Relaxed point defects in MgHg2Te3 (Cc)

Each is one defect in a periodic cell, named by the atoms that it adds and removes. Nearby atoms may have rearranged, and its site needn't be the most stable one. Unless it was free, the lattice is the bulk crystal's, which may come from another functional.

One Te vacancy (Hg16Mg8Te23, charge +2), relaxed in r2SCAN+rVV10:
47
Lattice="-6.6553 -6.8823 7.5117 -6.6553 6.8823 7.5117 -9.2506 -6.8823 -7.5108" pbc="T T T"
Mg -10.584 -8.009 -3.804
Hg -10.651 -3.532 -3.671
Te -11.924 -5.829 -2.753
Te -7.961 -3.313 -2.792
Hg -11.543 -9.764 -0.236
Hg -11.624 -1.715 -0.232
Mg -11.978 -5.729 0.029
Hg -7.937 -3.396 0.081
Hg -4.035 -1.17 0.088
Te -13.293 -7.999 0.947
Te -9.325 -5.713 0.883
Te -5.26 -3.532 0.929
Te -13.289 -3.485 1.015
Te -1.307 -1.146 0.952
Te -9.224 -1.028 0.953
Mg -13.158 -8.059 3.704
Hg -9.274 -5.731 3.687
Hg -5.404 -3.391 3.746
Mg -9.322 -1.171 3.718
Hg -17.167 -5.698 3.788
Hg -5.317 1.155 3.761
Hg -13.14 -3.474 3.884
Hg -9.34 3.488 3.875
Hg -13.351 1.154 4.491
Te -18.578 -8.001 4.611
Te -14.513 -5.819 4.648
Te -6.574 -5.799 4.62
Te -18.578 -3.409 4.601
Te -10.611 -7.978 4.74
Te -14.647 -1.247 4.723
Te -6.702 -1.118 4.652
Te -10.587 1.095 4.701
Te -6.62 3.473 4.651
Te -10.507 -3.424 4.754
Mg -7.282 -5.732 7.219
Mg -14.537 -5.727 7.389
Hg -6.728 -1.136 7.449
Hg -6.672 3.435 7.439
Mg -10.539 1.135 7.478
Hg -10.639 -3.395 7.616
Hg -14.633 -1.17 7.602
Te -11.974 -5.718 8.448
Te -11.934 -1.055 8.443
Te -15.847 -3.55 8.522
Te -7.936 -3.447 8.509
Te -7.959 1.165 8.462
Mg -11.954 -1.19 11.203

One Te vacancy (Hg16Mg8Te23, charge -2), relaxed in r2SCAN+rVV10:
47
Lattice="-6.6553 -6.8823 7.5117 -6.6553 6.8823 7.5117 -9.2506 -6.8823 -7.5108" pbc="T T T"
Mg -10.599 -8.029 -3.688
Hg -9.417 -4.1 -3.525
Te -11.866 -5.734 -2.733
Hg -7.556 -2.478 -1.581
Hg -11.824 -1.198 -0.07
Hg -11.991 -10.351 0.071
Mg -11.828 -5.8 0.065
Hg -15.914 -3.442 0.103
Hg -3.997 -1.254 0.179
Te -9.158 -5.392 0.755
Te -5.534 -3.478 0.819
Te -13.215 -3.518 0.975
Te -9.196 -1.282 0.971
Te -1.282 -1.057 1.017
Te -13.294 -8.007 1.052
Hg -9.274 -5.696 3.536
Hg -5.402 -3.46 3.649
Mg -9.411 -1.061 3.722
Mg -13.22 -7.883 3.836
Hg -13.241 -3.451 3.826
Hg -13.739 1.289 3.79
Hg -17.469 -5.884 3.929
Hg -5.319 1.182 3.853
Hg -9.427 3.419 3.85
Te -18.328 -8.449 4.626
Te -6.574 -5.871 4.64
Te -10.587 -7.923 4.743
Te -18.629 -3.413 4.701
Te -6.738 -1.129 4.698
Te -10.888 1.156 4.7
Te -6.668 3.513 4.739
Te -14.663 -5.713 4.78
Te -10.538 -3.413 4.756
Te -14.658 -1.23 4.819
Mg -6.646 -5.702 7.402
Hg -6.805 -1.2 7.547
Mg -10.699 1.209 7.508
Mg -14.65 -5.832 7.584
Hg -10.574 -3.406 7.632
Hg -14.796 -1.039 7.736
Te -19.949 -5.831 8.407
Te -11.985 -5.729 8.485
Te -15.939 -3.509 8.502
Te -11.963 -1.094 8.512
Te -8.077 1.155 8.497
Te -7.904 -3.547 8.611
Mg -11.75 -1.227 11.299

One Te vacancy (Hg16Mg8Te23, charge -1, atomic moments summing to 0.6 μB), relaxed in r2SCAN+rVV10:
47
Lattice="-6.6553 -6.8823 7.5117 -6.6553 6.8823 7.5117 -9.2506 -6.8823 -7.5108" pbc="T T T"
Mg -10.66 -8.013 -3.698
Hg -9.333 -4.065 -3.584
Te -11.812 -5.668 -2.734
Hg -7.659 -2.91 -1.383
Hg -11.824 -1.189 -0.056
Hg -11.983 -10.227 0.035
Mg -11.837 -5.771 0.068
Hg -15.914 -3.457 0.114
Hg -3.956 -1.228 0.127
Te -9.162 -5.352 0.757
Te -5.5 -3.451 0.807
Te -9.174 -1.259 0.921
Te -13.214 -3.488 0.994
Te -1.275 -1.062 1.015
Te -13.286 -7.97 1.134
Hg -9.344 -5.689 3.553
Hg -13.614 1.023 3.625
Hg -5.482 -3.446 3.692
Mg -9.353 -1.069 3.704
Hg -13.226 -3.489 3.838
Hg -5.272 1.23 3.81
Hg -9.377 3.42 3.816
Hg -17.496 -5.882 3.92
Mg -13.328 -8.03 3.966
Te -18.37 -8.421 4.645
Te -6.638 -5.861 4.638
Te -10.643 -7.97 4.718
Te -18.671 -3.412 4.68
Te -6.698 -1.081 4.712
Te -10.844 1.142 4.666
Te -6.656 3.522 4.744
Te -14.689 -5.76 4.781
Te -10.531 -3.384 4.773
Te -14.708 -1.256 4.833
Mg -6.684 -5.691 7.408
Mg -10.684 1.214 7.477
Mg -14.637 -5.784 7.57
Hg -6.733 -1.181 7.571
Hg -10.593 -3.376 7.659
Hg -14.783 -0.99 7.767
Te -19.943 -5.756 8.329
Te -11.966 -5.721 8.468
Te -15.937 -3.468 8.473
Te -11.964 -1.059 8.515
Te -8.077 1.153 8.502
Te -7.886 -3.516 8.644
Mg -11.77 -1.192 11.304

One Te vacancy (Hg16Mg8Te23, charge -3, atomic moments summing to 0.6 μB), relaxed in r2SCAN+rVV10:
47
Lattice="-6.6553 -6.8823 7.5117 -6.6553 6.8823 7.5117 -9.2506 -6.8823 -7.5108" pbc="T T T"
Mg -10.549 -8.02 -3.699
Hg -9.664 -3.596 -3.545
Hg -7.234 -5.082 -3.157
Te -11.839 -5.745 -2.75
Hg -7.362 -2.501 -1.474
Mg -11.844 -5.819 0.04
Hg -11.924 -1.057 0.039
Hg -15.889 -3.445 0.084
Hg -4 -1.273 0.08
Te -9.168 -5.449 0.733
Te -5.443 -3.537 0.861
Te -9.235 -1.324 0.94
Te -13.2 -3.526 0.95
Te -1.29 -1.081 0.994
Te -13.26 -8.053 1.052
Hg -9.314 -5.684 3.522
Hg -5.333 -3.492 3.694
Mg -9.363 -1.109 3.699
Mg -13.229 -8.01 3.846
Hg -13.385 -3.469 3.814
Hg -5.253 1.117 3.829
Hg -17.403 -5.867 3.905
Hg -9.347 3.327 3.852
Te -18.489 -8.308 4.7
Te -10.554 -7.985 4.676
Te -6.613 -5.86 4.655
Te -18.564 -3.412 4.725
Te -10.615 -3.421 4.684
Te -6.707 -1.175 4.683
Te -14.579 -1.11 4.691
Te -10.776 1.079 4.706
Te -6.614 3.472 4.711
Te -14.632 -5.81 4.779
Mg -6.586 -5.735 7.428
Hg -10.624 -3.402 7.546
Hg -6.742 -1.239 7.544
Hg -14.884 -1.098 7.534
Mg -10.627 1.146 7.482
Mg -14.651 -5.891 7.58
Hg -18.659 -3.594 7.598
Te -11.979 -5.762 8.455
Te -15.921 -3.554 8.48
Te -7.96 -3.57 8.515
Te -12.014 -1.103 8.454
Te -8.021 1.124 8.499
Te -20.002 -5.791 8.656
Mg -11.843 -1.196 11.231

One Mg vacancy (Hg16Mg7Te24, charge -2), relaxed in r2SCAN+rVV10:
47
Lattice="-6.6553 -6.8823 7.5117 -6.6553 6.8823 7.5117 -9.2506 -6.8823 -7.5108" pbc="T T T"
Mg -10.575 -8.016 -3.907
Te -7.929 -3.4 -2.854
Te -11.888 -5.788 -2.819
Mg -11.912 -5.748 -0.042
Hg -7.946 -3.413 -0.01
Hg -12.027 -1.03 0.116
Hg -16.026 -3.255 0.154
Hg -3.832 -1.17 0.156
Te -13.256 -7.981 0.932
Te -13.237 -3.492 0.917
Te -9.274 -1.081 0.946
Te -1.17 -0.785 0.862
Te -9.294 -5.717 0.958
Te -5.259 -3.484 0.951
Hg -17.292 -10.314 3.586
Hg -13.265 1.173 3.586
Mg -13.23 -8.036 3.709
Mg -9.242 -1.167 3.736
Hg -9.132 -5.751 3.848
Hg -17.345 -5.712 3.791
Hg -5.394 -3.618 3.826
Hg -13.249 -3.459 3.773
Hg -5.372 1.157 3.798
Hg -9.268 3.457 3.824
Te -18.597 -8.066 4.706
Te -10.641 -8.015 4.737
Te -14.595 -5.801 4.687
Te -10.567 -3.417 4.715
Te -18.552 -3.339 4.695
Te -6.645 -1.191 4.722
Te -14.612 -1.135 4.652
Te -10.6 1.083 4.682
Te -6.588 3.53 4.743
Te -6.593 -5.824 4.973
Mg -14.568 -5.736 7.47
Hg -14.643 -1.156 7.507
Mg -10.6 1.149 7.468
Hg -18.645 -3.536 7.599
Hg -10.46 -3.414 7.627
Hg -6.81 -1.3 7.639
Te -20.204 -5.709 8.318
Te -7.797 -3.801 8.345
Te -11.969 -5.719 8.445
Te -11.924 -1.101 8.447
Te -7.978 1.165 8.429
Te -15.917 -3.502 8.459
Mg -11.981 -1.05 11.24

One interstitial Te atom (Hg16Mg8Te25, charge -2), loosely relaxed in r2SCAN+rVV10:
49
Lattice="-6.6553 -6.8823 7.5117 -6.6553 6.8823 7.5117 -9.2506 -6.8823 -7.5108" pbc="T T T"
Hg -10.588 -3.515 -3.704
Mg -10.569 -7.994 -3.636
Te -11.911 -5.774 -2.654
Te -7.956 -3.382 -2.73
Mg -15.797 -12.497 -0.022
Hg -11.86 -1.073 -0.016
Mg -11.947 -6.002 0.144
Hg -15.67 -3.45 0.178
Hg -8.169 -3.588 0.266
Te -13.749 -8.052 0.456
Hg -3.637 -1.191 0.503
Te -9.092 -0.964 0.716
Te -12.992 -3.504 0.926
Te -9.264 -5.984 1.075
Te -5.353 -3.411 1.075
Te -16.873 -1.044 1.132
Te -5.079 1.126 1.276
Te -11.034 -8.944 2.179
Mg -13.47 -8.21 3.246
Mg -9.388 -1.034 3.499
Hg -13.291 1.266 3.679
Hg -17.437 -5.6 3.807
Hg -13.358 -3.401 3.785
Hg -5.558 -3.476 3.921
Hg -9.684 -5.847 3.994
Hg -5.408 1.229 4.068
Te -14.673 -5.869 4.243
Te -18.622 -8.024 4.642
Te -10.593 1.199 4.611
Te -6.828 -5.852 4.75
Te -10.648 -3.252 4.686
Te -14.588 -1.064 4.734
Te -6.884 -1.099 4.65
Te -18.676 -3.312 4.789
Te -6.644 3.634 4.818
Te -11.314 -7.628 5.415
Mg -13.634 -6.315 6.789
Mg -10.798 1.316 7.35
Hg -17.809 -3.697 7.451
Hg -7.196 -0.884 7.525
Hg -10.684 -3.454 7.562
Hg -14.53 -1.499 7.599
Te -15.073 -4.189 8.044
Te -19.829 -5.628 8.354
Te -8.266 1.467 8.439
Te -7.991 -3.457 8.463
Te -11.831 -1 8.466
Hg -15.734 -3.412 11.003
Mg -11.968 -1.061 11.223

One interstitial Te atom (Hg16Mg8Te25, charge -1, atomic moments summing to 0.6 μB), loosely relaxed in r2SCAN+rVV10:
49
Lattice="-6.6553 -6.8823 7.5117 -6.6553 6.8823 7.5117 -9.2506 -6.8823 -7.5108" pbc="T T T"
Mg -10.554 -8.049 -3.712
Hg -10.579 -3.464 -3.74
Te -7.937 -3.388 -2.77
Te -11.843 -5.788 -2.748
Mg -15.849 -12.555 -0.004
Mg -11.905 -5.857 0.039
Hg -11.948 -1.05 -0.047
Hg -8.164 -3.579 0.128
Hg -15.742 -3.48 0.1
Hg -3.761 -1.328 0.453
Te -13.591 -7.965 0.588
Te -9.187 -1.022 0.728
Te -13.064 -3.471 0.904
Te -5.386 -3.521 1.021
Te -9.282 -5.915 1.063
Te -10.864 -8.836 2.777
Mg -13.452 -8.125 3.381
Mg -9.325 -1.067 3.496
Hg -8.999 3.024 3.51
Hg -13.347 1.201 3.688
Hg -17.464 -5.599 3.794
Hg -13.329 -3.425 3.758
Hg -5.359 -3.49 3.878
Hg -5.304 1.156 3.941
Hg -9.368 -5.601 3.976
Te -14.704 -5.827 4.33
Te -18.631 -8.029 4.625
Te -6.787 -1.149 4.566
Te -6.661 -5.85 4.745
Te -10.645 -3.202 4.67
Te -14.604 -1.12 4.732
Te -10.649 1.052 4.657
Te -18.617 -3.312 4.839
Te -6.583 3.524 4.754
Te -11.157 -7.336 5.371
Mg -13.983 -6.185 6.958
Hg -7.03 -1.009 7.388
Mg -10.705 1.228 7.401
Hg -10.676 -3.423 7.531
Hg -14.632 -1.395 7.599
Hg -18.211 -3.31 7.775
Te -15.377 -4.031 8.105
Te -19.881 -5.621 8.386
Te -7.988 -3.464 8.43
Te -11.91 -1.045 8.431
Te -8.16 1.31 8.427
Te -11.806 -5.762 8.621
Te -7.728 5.776 8.563
Mg -11.967 -1.144 11.175

One interstitial Mg atom (Hg16Mg9Te24, charge +2), relaxed in r2SCAN+rVV10:
49
Lattice="-6.6553 -6.8823 7.5117 -6.6553 6.8823 7.5117 -9.2506 -6.8823 -7.5108" pbc="T T T"
Mg -10.554 -8.013 -3.833
Hg -10.643 -3.473 -3.668
Te -11.913 -5.822 -2.843
Te -7.934 -3.433 -2.844
Hg -11.994 -10.369 -0.065
Mg -11.899 -5.663 -0.102
Hg -7.814 -3.161 -0.072
Hg -15.871 -3.433 0.016
Hg -12.007 -1.164 -0.011
Hg -4.01 -1.17 0.435
Te -9.26 -5.694 0.911
Te -1.263 -1.091 0.912
Te -13.201 -7.941 0.951
Te -5.261 -3.581 0.964
Te -13.216 -3.488 0.959
Te -9.309 -1.068 0.952
Mg -10.526 -8.035 1.908
Mg -9.198 -1.177 3.709
Mg -13.331 -8.028 3.762
Hg -17.277 -5.73 3.841
Hg -13.262 -3.484 3.79
Hg -5.327 -3.522 3.831
Hg -13.283 1.128 3.794
Hg -5.347 1.2 3.77
Hg -9.314 -5.66 3.859
Hg -9.262 3.331 3.923
Te -14.617 -1.178 4.648
Te -10.671 -8.055 4.731
Te -18.599 -8.038 4.683
Te -14.59 -5.776 4.719
Te -6.629 -5.842 4.68
Te -18.538 -3.368 4.655
Te -10.596 -3.357 4.703
Te -6.6 -1.161 4.658
Te -10.595 1.019 4.68
Te -6.592 3.519 4.697
Mg -6.598 -5.738 7.435
Hg -6.988 -1.166 7.425
Hg -14.505 -1.132 7.435
Mg -10.535 1.118 7.436
Mg -14.573 -5.78 7.469
Hg -10.546 -3.415 7.535
Te -11.98 -5.672 8.435
Te -11.885 -1.096 8.427
Te -19.924 -5.734 8.463
Te -15.892 -3.473 8.468
Te -7.908 -3.542 8.499
Te -7.969 1.188 8.49
Mg -11.928 -1.15 11.182

One interstitial Hg atom (Hg17Mg8Te24, charge +2), relaxed in r2SCAN+rVV10:
49
Lattice="-6.6553 -6.8823 7.5117 -6.6553 6.8823 7.5117 -9.2506 -6.8823 -7.5108" pbc="T T T"
Mg -10.553 -8.006 -3.841
Hg -10.627 -3.464 -3.655
Te -7.911 -3.419 -2.87
Te -11.896 -5.817 -2.832
Mg -15.844 -12.613 -0.066
Mg -11.86 -5.699 -0.081
Hg -7.799 -3.094 -0.106
Hg -15.849 -3.466 0.007
Hg -12.035 -1.178 -0.012
Hg -3.977 -1.163 0.463
Te -13.314 -7.968 0.87
Te -9.197 -5.608 0.904
Te -1.232 -1.108 0.905
Te -9.326 -1.041 0.941
Te -5.261 -3.562 0.96
Te -13.204 -3.52 0.957
Hg -10.632 -7.919 1.911
Mg -13.267 -8.045 3.708
Mg -9.209 -1.176 3.693
Hg -13.299 -3.478 3.782
Hg -5.298 -3.528 3.831
Hg -13.297 1.103 3.824
Hg -5.327 1.208 3.794
Hg -17.244 -5.746 3.85
Hg -9.276 -5.596 3.905
Hg -9.269 3.309 3.919
Te -18.513 -3.376 4.644
Te -6.604 -1.166 4.628
Te -18.598 -8.036 4.686
Te -14.556 -5.814 4.691
Te -6.601 -5.841 4.69
Te -10.628 -3.332 4.711
Te -14.635 -1.188 4.684
Te -10.607 1.006 4.69
Te -6.596 3.517 4.694
Te -10.63 -8.049 4.79
Mg -14.547 -5.784 7.439
Hg -18.646 -3.529 7.432
Hg -7.092 -1.169 7.365
Mg -10.554 1.125 7.443
Hg -10.566 -3.411 7.545
Hg -14.533 -1.16 7.487
Te -11.971 -5.678 8.45
Te -11.897 -1.092 8.436
Te -19.929 -5.751 8.487
Te -15.9 -3.529 8.471
Te -7.923 -3.544 8.501
Te -7.985 1.187 8.492
Mg -11.925 -1.16 11.184

One interstitial Hg atom (Hg17Mg8Te24, charge +1, atomic moments summing to 0.6 μB), relaxed in r2SCAN+rVV10:
49
Lattice="-6.6553 -6.8823 7.5117 -6.6553 6.8823 7.5117 -9.2506 -6.8823 -7.5108" pbc="T T T"
Mg -10.544 -8.012 -3.798
Hg -10.602 -3.48 -3.682
Te -7.887 -3.375 -2.887
Te -11.893 -5.813 -2.803
Hg -7.808 -3.171 -0.081
Mg -15.848 -12.607 -0.05
Hg -11.969 -10.342 -0.027
Mg -11.842 -5.763 -0.039
Hg -15.86 -3.472 0.027
Hg -12.04 -1.181 -0.003
Hg -3.917 -1.163 0.342
Te -13.451 -7.972 0.813
Te -9.152 -5.556 0.887
Te -13.196 -3.547 0.945
Te -9.329 -1.051 0.917
Te -5.234 -3.532 0.976
Te -1.189 -1.101 0.958
Hg -10.674 -7.915 1.912
Mg -13.213 -8.031 3.648
Mg -9.244 -1.162 3.671
Hg -17.249 -5.739 3.83
Hg -13.294 -3.468 3.775
Hg -5.309 -3.511 3.83
Hg -13.304 1.125 3.813
Hg -5.341 1.189 3.817
Hg -9.287 -5.651 3.869
Hg -9.292 3.382 3.875
Te -6.65 -1.169 4.623
Te -18.584 -8.048 4.683
Te -14.545 -5.824 4.665
Te -6.599 -5.839 4.701
Te -18.519 -3.379 4.671
Te -10.616 -3.352 4.698
Te -14.616 -1.177 4.708
Te -10.602 1.044 4.68
Te -6.604 3.517 4.704
Te -10.629 -8.034 4.894
Mg -14.524 -5.816 7.421
Hg -6.988 -1.168 7.416
Mg -10.59 1.138 7.438
Hg -10.617 -3.436 7.536
Hg -14.569 -1.152 7.537
Te -15.854 -3.573 8.438
Te -11.9 -1.092 8.44
Te -19.922 -5.731 8.473
Te -11.967 -5.715 8.476
Te -7.97 -3.551 8.48
Te -8.03 1.188 8.478
Mg -11.918 -1.162 11.195

Te in place of one Mg atom (Hg16Mg7Te25, charge +2), loosely relaxed in r2SCAN+rVV10:
48
Lattice="-6.6553 -6.8823 7.5117 -6.6553 6.8823 7.5117 -9.2506 -6.8823 -7.5108" pbc="T T T"
Mg -10.528 -8.005 -3.754
Hg -10.564 -3.489 -3.512
Te -11.919 -5.817 -2.82
Te -7.877 -3.347 -2.786
Mg -11.883 -5.732 -0.056
Hg -4.2 -1.132 -0.054
Te -15.834 -12.604 -0.024
Hg -11.854 -10.19 -0.015
Hg -15.883 -7.982 -0.009
Hg -15.823 -3.531 -0.018
Hg -11.927 -1.255 -0.02
Hg -7.957 -3.387 0.062
Te -13.229 -7.953 0.931
Te -9.276 -5.716 0.901
Te -5.266 -3.505 0.95
Te -1.41 -1.222 0.94
Te -9.267 -1.064 0.93
Te -13.209 -3.513 0.976
Mg -13.22 -8.016 3.69
Hg -9.474 -5.723 3.712
Mg -9.266 -1.127 3.686
Hg -17.224 -5.711 3.801
Hg -13.271 -3.488 3.825
Hg -5.259 -3.379 3.776
Hg -5.367 1.156 3.823
Hg -9.302 3.384 3.783
Hg -13.313 1.152 3.982
Te -6.654 -5.783 4.445
Te -10.624 -8.068 4.666
Te -18.574 -8.016 4.677
Te -14.555 -5.817 4.695
Te -18.513 -3.382 4.677
Te -10.58 -3.358 4.671
Te -14.604 -1.19 4.718
Te -6.679 -1.164 4.69
Te -10.591 1.075 4.705
Te -6.63 3.495 4.689
Mg -14.573 -5.739 7.452
Hg -10.761 -3.425 7.459
Mg -10.602 1.142 7.465
Hg -14.638 -1.172 7.566
Te -11.992 -5.704 8.487
Te -15.885 -3.514 8.465
Te -11.93 -1.081 8.459
Te -8.013 1.147 8.468
Te -19.727 -5.709 8.556
Te -8.036 -3.396 8.556
Mg -11.903 -1.217 11.211

Te in place of one Mg atom (Hg16Mg7Te25, charge +1, atomic moments summing to 0.6 μB), loosely relaxed in r2SCAN+rVV10:
48
Lattice="-6.6553 -6.8823 7.5117 -6.6553 6.8823 7.5117 -9.2506 -6.8823 -7.5108" pbc="T T T"
Mg -10.562 -8.045 -3.854
Hg -10.631 -3.514 -3.491
Te -11.936 -5.873 -2.807
Te -7.916 -3.375 -2.797
Te -15.469 -12.02 -0.268
Hg -11.805 -10.214 0.017
Mg -11.936 -5.782 -0.046
Hg -11.911 -1.304 0.03
Hg -3.963 -1.157 0.046
Hg -7.939 -3.416 0.052
Hg -15.955 -3.311 0.068
Te -13.277 -8.006 0.933
Te -9.319 -5.723 0.889
Te -13.262 -3.549 0.943
Te -5.244 -3.502 0.892
Te -1.276 -0.945 0.885
Te -9.242 -1.094 0.952
Mg -13.251 -8.037 3.692
Hg -9.526 -5.781 3.707
Hg -5.319 -3.475 3.715
Mg -9.253 -1.149 3.715
Hg -17.261 -5.691 3.792
Hg -13.261 -3.487 3.783
Hg -5.397 1.115 3.849
Hg -9.278 3.408 3.783
Hg -13.315 1.123 4.001
Te -6.695 -5.868 4.381
Te -10.671 -8.1 4.703
Te -18.582 -8.008 4.716
Te -14.573 -5.815 4.685
Te -18.566 -3.378 4.69
Te -10.587 -3.386 4.681
Te -14.637 -1.213 4.7
Te -6.672 -1.227 4.729
Te -10.575 1.074 4.705
Te -6.619 3.469 4.727
Mg -14.578 -5.765 7.442
Hg -10.839 -3.493 7.483
Mg -10.566 1.137 7.466
Hg -14.616 -1.142 7.551
Hg -6.744 -1.138 7.573
Te -11.916 -1.08 8.441
Te -12.016 -5.79 8.5
Te -15.821 -3.5 8.461
Te -7.986 1.217 8.462
Te -19.616 -5.73 8.602
Te -8.141 -3.381 8.608
Mg -11.896 -1.265 11.198

Mg in place of one Te atom (Hg16Mg9Te23, charge +2), relaxed in r2SCAN+rVV10:
48
Lattice="-6.6553 -6.8823 7.5117 -6.6553 6.8823 7.5117 -9.2506 -6.8823 -7.5108" pbc="T T T"
Hg -7.363 -4.898 -3.903
Hg -10.036 -3.734 -3.874
Mg -10.489 -8.181 -3.813
Te -11.821 -5.857 -2.839
Mg -9.1 -5.714 -1.885
Hg -11.963 -1.163 -0.052
Mg -11.961 -5.731 -0.039
Hg -15.912 -7.938 0.063
Hg -15.943 -3.387 0.121
Hg -3.971 -1.139 0.07
Hg -7.969 -3.28 0.72
Te -13.203 -8.032 0.9
Te -9.27 -5.762 0.9
Te -13.229 -3.474 0.94
Te -5.233 -3.477 0.948
Te -1.279 -1.019 0.935
Te -9.289 -0.907 0.971
Mg -12.996 -7.503 3.559
Hg -17.522 -5.835 3.729
Hg -13.089 -3.658 3.748
Hg -5.592 1.213 3.66
Hg -5.376 -3.376 3.821
Mg -9.403 -0.86 3.764
Hg -9.222 3.263 3.864
Hg -9.249 -5.724 4.203
Te -18.307 -8.353 4.647
Te -6.486 -5.86 4.586
Te -14.498 -1.126 4.593
Te -11.023 1.268 4.572
Te -10.593 -8.093 4.706
Te -14.715 -5.73 4.689
Te -18.586 -3.435 4.684
Te -10.491 -3.288 4.704
Te -6.735 -1.088 4.705
Te -6.572 3.564 4.754
Mg -6.549 -5.745 7.344
Mg -10.641 1.177 7.298
Mg -14.46 -5.662 7.44
Hg -14.533 -1.359 7.435
Hg -18.517 -3.52 7.507
Hg -10.545 -3.295 7.582
Te -19.926 -5.734 8.447
Te -11.866 -5.649 8.405
Te -7.837 -3.49 8.367
Te -11.903 -1.022 8.439
Te -8.076 1.192 8.402
Te -15.883 -3.52 8.503
Mg -11.714 -1.237 11.191

Mg in place of one Te atom (Hg16Mg9Te23, charge +4), relaxed in r2SCAN+rVV10:
48
Lattice="-6.6553 -6.8823 7.5117 -6.6553 6.8823 7.5117 -9.2506 -6.8823 -7.5108" pbc="T T T"
Mg -10.496 -8.105 -3.979
Te -11.824 -5.831 -2.852
Mg -9.295 -5.989 -1.74
Hg -11.84 -10.201 0.011
Mg -12.063 -5.631 -0.042
Hg -11.93 -1.107 0.018
Hg -4.078 -1.111 0.084
Hg -7.962 -3.319 0.722
Te -1.351 -1.018 0.833
Te -13.243 -7.946 0.874
Te -5.244 -3.481 0.929
Te -13.281 -3.366 0.9
Te -9.248 -0.922 0.905
Te -9.37 -5.719 0.985
Hg -12.863 0.631 3.425
Hg -17.843 -10.253 3.473
Mg -12.944 -7.505 3.52
Hg -17.317 -5.601 3.623
Hg -13.018 -3.755 3.641
Hg -5.72 1.205 3.635
Mg -9.142 -0.99 3.683
Hg -5.204 -3.4 3.766
Hg -9.3 -5.696 4.326
Te -10.588 -8.096 4.726
Te -18.504 -7.915 4.702
Te -14.642 -5.741 4.682
Te -6.549 -5.698 4.671
Te -18.481 -3.324 4.702
Te -10.509 -3.228 4.658
Te -14.549 -1.186 4.701
Te -6.583 -1.156 4.713
Te -10.484 1.236 4.653
Te -6.503 3.612 4.712
Mg -14.413 -5.673 7.42
Mg -6.61 -5.734 7.427
Mg -10.611 1.184 7.395
Hg -10.567 -3.284 7.49
Hg -6.727 3.542 7.53
Hg -6.696 -1.035 7.554
Hg -14.498 -1.213 7.753
Te -19.899 -5.619 8.313
Te -7.876 -3.444 8.35
Te -11.859 -5.6 8.411
Te -15.862 -3.512 8.4
Te -8.022 1.238 8.363
Te -11.851 -1.007 8.473
Hg -15.745 -3.363 11.183
Mg -11.865 -1.032 11.236

Mg in place of one Te atom (Hg16Mg9Te23, charge -2), relaxed in r2SCAN+rVV10:
48
Lattice="-6.6553 -6.8823 7.5117 -6.6553 6.8823 7.5117 -9.2506 -6.8823 -7.5108" pbc="T T T"
Mg -10.447 -8.014 -3.923
Te -11.776 -5.768 -2.875
Te -7.787 -3.506 -2.871
Mg -15.113 -12.615 -0.105
Mg -11.81 -5.753 -0.106
Hg -8.121 -3.295 -0.1
Hg -3.87 -1.117 0.006
Hg -13.295 -10.523 0.127
Hg -16.013 -3.495 0.131
Hg -13.321 -0.957 0.156
Te -1.111 -0.91 0.814
Te -5.354 -3.366 0.908
Te -13.299 -7.782 1.017
Te -9.246 -5.707 0.978
Te -13.285 -3.695 1.006
Te -9.544 -0.952 0.973
Hg -13.096 1.142 3.005
Hg -17.087 -10.256 3.634
Hg -5.129 -3.441 3.745
Mg -13.261 -8.006 3.79
Mg -9.236 -1.077 3.754
Hg -9.274 3.266 3.813
Hg -9.245 -5.702 3.889
Hg -13.405 -3.486 3.861
Hg -5.275 1.156 3.898
Hg -17.403 -5.734 4.029
Te -6.486 -5.79 4.647
Te -14.524 -1.033 4.64
Te -10.58 -8.063 4.661
Te -10.594 -3.368 4.668
Te -6.625 -1.182 4.722
Te -6.593 3.505 4.742
Te -18.551 -8.176 4.771
Te -18.431 -3.239 4.767
Te -14.606 -5.825 4.87
Te -10.579 1.041 4.885
Hg -14.84 -1.256 7.422
Hg -10.488 -3.436 7.517
Hg -6.784 -1.078 7.608
Mg -10.742 1.141 7.61
Mg -14.555 -5.724 7.655
Mg -18.286 -5.744 8.256
Te -7.749 -3.661 8.312
Te -12.042 -1.219 8.414
Te -11.897 -5.711 8.508
Te -16.211 -3.619 8.463
Te -8.14 1.154 8.621
Mg -11.844 -1.19 11.179

Mg in place of one Te atom (Hg16Mg9Te23, charge -4), relaxed in r2SCAN+rVV10:
48
Lattice="-6.6553 -6.8823 7.5117 -6.6553 6.8823 7.5117 -9.2506 -6.8823 -7.5108" pbc="T T T"
Hg -7.66 -5.715 -5.016
Mg -10.383 -7.977 -3.832
Te -11.788 -5.765 -2.802
Te -7.675 -3.528 -2.781
Mg -15.57 -12.628 -0.056
Hg -13.233 -11.025 0.008
Mg -11.966 -5.76 0.01
Hg -8.035 -3.261 -0.013
Hg -13.171 -0.417 0.03
Hg -15.786 -3.397 0.134
Hg -4.003 -1.269 0.051
Hg -15.802 -8.053 0.177
Te -9.303 -5.735 0.843
Te -13.102 -3.425 0.92
Te -1.295 -1.029 0.876
Te -13.119 -8.043 0.987
Te -5.317 -3.572 1.012
Te -9.429 -1.018 1.02
Mg -11.47 1.152 1.779
Hg -9.283 -5.694 3.692
Hg -13.403 -3.423 3.732
Hg -16.994 -10.272 3.756
Mg -13.25 -8.038 3.753
Hg -17.311 -5.739 3.837
Mg -9.154 -1.151 3.782
Hg -5.251 1.134 3.81
Hg -9.203 3.368 3.762
Hg -5.023 -3.493 3.887
Te -10.587 -8.05 4.682
Te -6.588 -5.784 4.657
Te -10.605 -3.381 4.681
Te -14.449 -1.01 4.713
Te -10.612 1.054 4.688
Te -6.53 3.516 4.725
Te -18.447 -8.108 4.802
Te -14.541 -5.807 4.797
Te -18.301 -3.299 4.795
Te -6.551 -1.21 4.757
Hg -10.6 -3.307 7.546
Hg -14.696 -1.324 7.497
Mg -10.585 1.143 7.458
Mg -14.582 -5.74 7.613
Te -16.141 -3.572 8.439
Te -7.922 -3.565 8.387
Te -11.922 -5.717 8.45
Te -11.966 -1.023 8.535
Te -7.98 1.166 8.453
Mg -11.77 -1.125 11.305
